Relaxed surfaces of Fe2Co13 (C2/m)

Miller indices refer to the conventional cell with roughly a = 12.7 Å, b = 3.5 Å, c = 7.5 Å, beta = 101.3°. A slab's termination, or an adsorbate's site, needn't be the most stable one. Unless it was free, the lattice is the bulk crystal's, which may come from another functional.

A (510) slab (65 Co and 10 Fe atoms, net moment 145.9 μB), relaxed in r2SCAN:
75
Lattice="7.4714 0 0 1.2485 10.7949 0 0 0 22.3245" pbc="T T F"
Fe 6.229 6.477 7.027
Fe 2.498 4.346 7.088
Co 1.235 6.504 7.12
Co 3.753 6.504 7.122
Co 2.494 8.653 7.107
Co 2.488 0.008 7.17
Co 4.984 0.013 7.152
Co 7.472 0.013 7.17
Co 1.245 2.153 7.183
Co 3.741 2.153 7.183
Co 6.227 2.161 7.172
Co 5.002 4.306 7.187
Co 7.463 4.301 7.188
Co 4.948 8.648 7.154
Co 7.508 8.652 7.153
Co 1.245 0.736 9.119
Co 3.703 0.728 9.125
Co 6.257 0.733 9.119
Co 4.983 2.881 9.132
Fe 2.492 7.177 9.068
Co 5.005 7.151 9.119
Co 7.455 7.153 9.118
Co 1.26 9.371 9.093
Co 3.723 9.367 9.094
Fe 6.225 9.354 9.087
Co 2.493 2.87 9.157
Co 7.469 2.867 9.155
Co 1.228 5.008 9.154
Co 3.759 5.008 9.154
Co 6.227 5.011 9.154
Co 1.223 7.904 11.136
Co 3.763 7.906 11.127
Fe 4.98 1.434 11.169
Co 2.479 1.456 11.161
Co 7.482 1.455 11.166
Co 1.247 3.612 11.173
Co 3.709 3.606 11.197
Co 6.248 3.609 11.188
Co 2.494 5.75 11.172
Co 4.978 5.763 11.153
Co 7.471 5.756 11.162
Co 6.225 7.901 11.151
Fe 2.491 10.079 11.156
Co 4.993 10.056 11.163
Co 7.461 10.058 11.158
Co 3.748 2.145 13.231
Co 6.211 2.142 13.231
Fe 1.246 2.158 13.237
Co 2.467 4.361 13.206
Co 7.488 4.359 13.207
Co 1.244 6.502 13.171
Co 3.713 6.505 13.171
Co 6.244 6.505 13.171
Co 2.489 8.631 13.193
Co 4.978 8.643 13.167
Co 7.474 8.645 13.17
Co 3.769 10.785 13.199
Co 6.227 10.776 13.205
Co 8.685 10.78 13.205
Fe 4.979 4.336 13.256
Co 2.469 7.207 15.137
Co 7.479 7.212 15.136
Co 3.73 9.36 15.142
Co 6.227 9.359 15.141
Co 1.239 0.705 15.173
Co 3.734 0.71 15.155
Co 6.222 0.704 15.154
Co 2.523 2.865 15.171
Co 4.977 2.86 15.217
Co 7.435 2.861 15.172
Co 3.718 5.009 15.202
Co 6.236 5.009 15.205
Fe 4.973 7.167 15.236
Co 1.245 9.351 15.153
Fe 1.243 5.036 15.298

A (510) slab with O added as an adsorbate (65 Co, 10 Fe and 1 O atoms, net moment 146.2 μB), relaxed in r2SCAN with the first 45 atoms held:
76
Lattice="7.4714 0 0 1.2485 10.7949 0 0 0 22.3245" pbc="T T F"
Fe 2.498 4.346 5.838
Fe 6.229 6.477 5.777
Co 2.488 0.008 5.92
Co 4.984 0.013 5.902
Co 7.472 0.013 5.92
Co 1.245 2.153 5.933
Co 3.741 2.153 5.933
Co 6.227 2.161 5.922
Co 5.002 4.306 5.937
Co 7.463 4.301 5.938
Co 1.235 6.504 5.87
Co 3.753 6.504 5.872
Co 4.948 8.648 5.904
Co 2.494 8.653 5.857
Co 7.508 8.652 5.903
Fe 2.492 7.177 7.818
Co 1.26 9.371 7.843
Co 3.723 9.367 7.844
Fe 6.225 9.354 7.837
Co 1.245 0.736 7.869
Co 3.703 0.728 7.875
Co 6.257 0.733 7.869
Co 2.493 2.87 7.907
Co 4.983 2.881 7.882
Co 7.469 2.867 7.905
Co 1.228 5.008 7.904
Co 3.759 5.008 7.904
Co 6.227 5.011 7.904
Co 5.005 7.151 7.869
Co 7.455 7.153 7.868
Fe 4.98 1.434 9.919
Co 2.479 1.456 9.911
Co 7.482 1.455 9.916
Co 1.247 3.612 9.923
Co 3.709 3.606 9.947
Co 6.248 3.609 9.938
Co 2.494 5.75 9.922
Co 4.978 5.763 9.903
Co 7.471 5.756 9.912
Co 1.223 7.904 9.886
Co 3.763 7.906 9.877
Co 6.225 7.901 9.901
Fe 2.491 10.079 9.906
Co 4.993 10.056 9.913
Co 7.461 10.058 9.908
Co 1.244 6.503 11.892
Co 2.487 8.636 11.932
Co 4.975 8.638 11.933
Co 7.471 8.652 11.912
Co 3.764 10.787 11.943
Co 8.684 10.782 11.944
Co 3.74 2.134 11.969
Co 6.214 2.134 11.969
Fe 1.242 2.167 11.979
Co 2.488 4.36 11.96
Co 7.463 4.361 11.961
Co 3.717 6.499 11.954
Co 6.236 6.502 11.952
Co 6.224 10.773 11.954
Fe 4.977 4.333 12.085
Co 1.236 0.703 13.916
Co 3.724 0.687 13.897
Co 6.231 0.693 13.894
Co 2.514 2.844 13.919
Co 7.443 2.847 13.921
Co 2.442 7.228 13.859
Co 7.507 7.232 13.855
Co 1.245 9.37 13.889
Co 3.714 9.377 13.894
Co 6.236 9.374 13.896
Co 4.976 2.788 13.954
Fe 1.241 5.023 13.976
Co 3.677 4.961 14.126
Co 6.271 4.964 14.132
Fe 4.974 7.247 14.082
O 4.969 5.767 15.207

A (510) slab with O added as an adsorbate (65 Co, 10 Fe and 1 O atoms, net moment 146.1 μB), relaxed in r2SCAN with the first 45 atoms held:
76
Lattice="7.4714 0 0 1.2485 10.7949 0 0 0 22.3245" pbc="T T F"
Fe 2.498 4.346 5.838
Fe 6.229 6.477 5.777
Co 2.488 0.008 5.92
Co 4.984 0.013 5.902
Co 7.472 0.013 5.92
Co 1.245 2.153 5.933
Co 3.741 2.153 5.933
Co 6.227 2.161 5.922
Co 5.002 4.306 5.937
Co 7.463 4.301 5.938
Co 1.235 6.504 5.87
Co 3.753 6.504 5.872
Co 4.948 8.648 5.904
Co 2.494 8.653 5.857
Co 7.508 8.652 5.903
Fe 2.492 7.177 7.818
Co 1.26 9.371 7.843
Co 3.723 9.367 7.844
Fe 6.225 9.354 7.837
Co 1.245 0.736 7.869
Co 3.703 0.728 7.875
Co 6.257 0.733 7.869
Co 2.493 2.87 7.907
Co 4.983 2.881 7.882
Co 7.469 2.867 7.905
Co 1.228 5.008 7.904
Co 3.759 5.008 7.904
Co 6.227 5.011 7.904
Co 5.005 7.151 7.869
Co 7.455 7.153 7.868
Fe 4.98 1.434 9.919
Co 2.479 1.456 9.911
Co 7.482 1.455 9.916
Co 1.247 3.612 9.923
Co 3.709 3.606 9.947
Co 6.248 3.609 9.938
Co 2.494 5.75 9.922
Co 4.978 5.763 9.903
Co 7.471 5.756 9.912
Co 1.223 7.904 9.886
Co 3.763 7.906 9.877
Co 6.225 7.901 9.901
Fe 2.491 10.079 9.906
Co 4.993 10.056 9.913
Co 7.461 10.058 9.908
Co 1.249 6.492 11.929
Co 3.709 6.5 11.924
Co 6.241 6.491 11.936
Co 2.486 8.628 11.938
Co 4.974 8.638 11.913
Co 7.47 8.639 11.913
Co 3.764 10.778 11.942
Co 8.678 10.772 11.948
Fe 1.238 2.15 11.996
Co 3.745 2.134 11.958
Co 6.223 2.136 11.991
Fe 5 4.33 12.013
Co 2.479 4.357 11.959
Co 7.502 4.351 11.99
Co 6.223 10.769 11.951
Co 1.235 0.678 13.907
Co 3.724 0.681 13.892
Co 6.212 0.681 13.896
Co 4.923 2.817 13.934
Co 2.528 2.864 13.899
Co 3.704 5.031 13.93
Co 2.468 7.218 13.885
Co 7.468 7.249 13.871
Co 1.247 9.349 13.9
Co 3.722 9.36 13.891
Co 6.219 9.363 13.889
Co 7.426 2.788 14.017
Fe 4.952 7.207 13.969
Fe 1.248 5.084 14.142
Co 6.139 5.055 14.056
O 7.421 4.265 15.174
